Relaxed structures: Im-3m Na(100) on P6/mmm YbSi2(11-20)

5 cells of Na(100) on 3 of YbSi2(11-20), with [001] along [0001]; the film is strained by +0.2% and −0.7% in the plane and +0.8% along its normal. The learned potential PET-MAD placed the film on the substrate, for up to three pairs of terminations. DFT then relaxed up to 6 Å on each side of the interface, with the rest of the substrate held and the rest of the film rigid, and the same atoms of each slab alone.

The interface (Na30Si36Yb18), relaxed in r2SCAN+rVV10:
84
Lattice="4.191 0 0 0 20.7643 0 0 0 36" pbc="T T F"
Si 2.095 1.189 6.513
Yb 0 3.473 6.511
Si 2.094 5.762 6.508
Si 2.095 8.11 6.513
Yb 0 10.395 6.511
Si 2.094 12.684 6.508
Si 2.095 15.032 6.513
Yb 0 17.316 6.511
Si 2.094 19.605 6.508
Yb 4.191 0.011 8.541
Yb 4.191 6.932 8.541
Yb 4.191 13.854 8.541
Si 2.092 2.3 8.56
Si 2.093 4.644 8.556
Si 2.092 9.222 8.56
Si 2.093 11.566 8.556
Si 2.092 16.143 8.56
Si 2.093 18.487 8.556
Si 2.096 1.166 10.597
Yb 0 3.467 10.615
Si 2.103 5.763 10.598
Si 2.096 8.088 10.597
Yb 0 10.388 10.615
Si 2.103 12.684 10.598
Si 2.096 15.009 10.597
Yb 0 17.31 10.615
Si 2.103 19.605 10.598
Yb 0.007 0.005 12.575
Si 2.091 2.313 12.58
Si 2.09 4.62 12.584
Yb 0.002 6.923 12.581
Si 2.119 9.227 12.585
Si 2.062 11.535 12.58
Yb 0.006 13.843 12.575
Si 2.1 16.152 12.581
Si 2.078 18.459 12.579
Si 2.117 1.18 14.59
Yb 4.19 3.467 14.617
Si 2.094 5.753 14.596
Si 2.081 8.091 14.595
Yb 4.19 10.377 14.617
Si 2.13 12.665 14.592
Si 2.123 15.013 14.587
Yb 0.011 17.304 14.618
Si 2.132 19.596 14.586
Yb 0.039 13.85 16.319
Yb 0.037 20.759 16.316
Yb 4.173 6.922 16.373
Si 2.088 2.255 16.673
Si 2.068 4.692 16.678
Si 2.072 9.15 16.677
Si 2.086 11.587 16.673
Si 2.093 16.079 16.672
Si 2.09 18.53 16.67
Na 4.14 3.598 18.473
Na 4.143 10.24 18.473
Na 4.139 17.307 18.477
Na 2.423 0.409 19.181
Na 2.432 13.412 19.189
Na 1.945 6.916 19.729
Na 1.081 15.437 21.369
Na 1.084 19.157 21.381
Na 1.362 2.78 21.493
Na 1.367 11.039 21.499
Na 3.482 5.13 23.01
Na 3.49 8.684 23.006
Na 3.386 0.621 23.347
Na 3.389 13.206 23.343
Na 3.285 17.292 23.529
Na 1.298 2.757 25.501
Na 1.298 6.91 25.501
Na 1.298 11.063 25.501
Na 1.298 15.216 25.501
Na 1.298 19.369 25.501
Na 3.384 0.67 27.594
Na 3.384 4.823 27.594
Na 3.384 8.976 27.594
Na 3.384 13.129 27.594
Na 3.384 17.282 27.594
Na 1.29 2.751 29.717
Na 1.29 6.903 29.717
Na 1.29 11.056 29.717
Na 1.29 15.209 29.717
Na 1.29 19.362 29.717

The strained slab of Im-3m Na(100) alone (Na30), relaxed in r2SCAN+rVV10:
30
Lattice="4.191 0 0 0 20.7643 0 0 0 24" pbc="T T F"
Na 3.417 0.696 6.721
Na 3.427 4.845 6.735
Na 3.423 8.986 6.74
Na 3.424 13.152 6.718
Na 3.417 17.297 6.726
Na 1.325 2.764 8.891
Na 1.33 6.905 8.901
Na 1.328 11.071 8.891
Na 1.327 15.215 8.893
Na 1.325 19.378 8.888
Na 3.42 0.687 10.97
Na 3.424 4.833 10.974
Na 3.422 8.989 10.965
Na 3.421 13.144 10.973
Na 3.422 17.298 10.966
Na 1.329 2.764 13.065
Na 1.329 6.916 13.065
Na 1.329 11.069 13.065
Na 1.329 15.222 13.065
Na 1.329 19.375 13.065
Na 3.416 0.677 15.159
Na 3.416 4.829 15.159
Na 3.416 8.982 15.159
Na 3.416 13.135 15.159
Na 3.416 17.288 15.159
Na 1.322 2.757 17.282
Na 1.322 6.91 17.282
Na 1.322 11.062 17.282
Na 1.322 15.215 17.282
Na 1.322 19.368 17.282
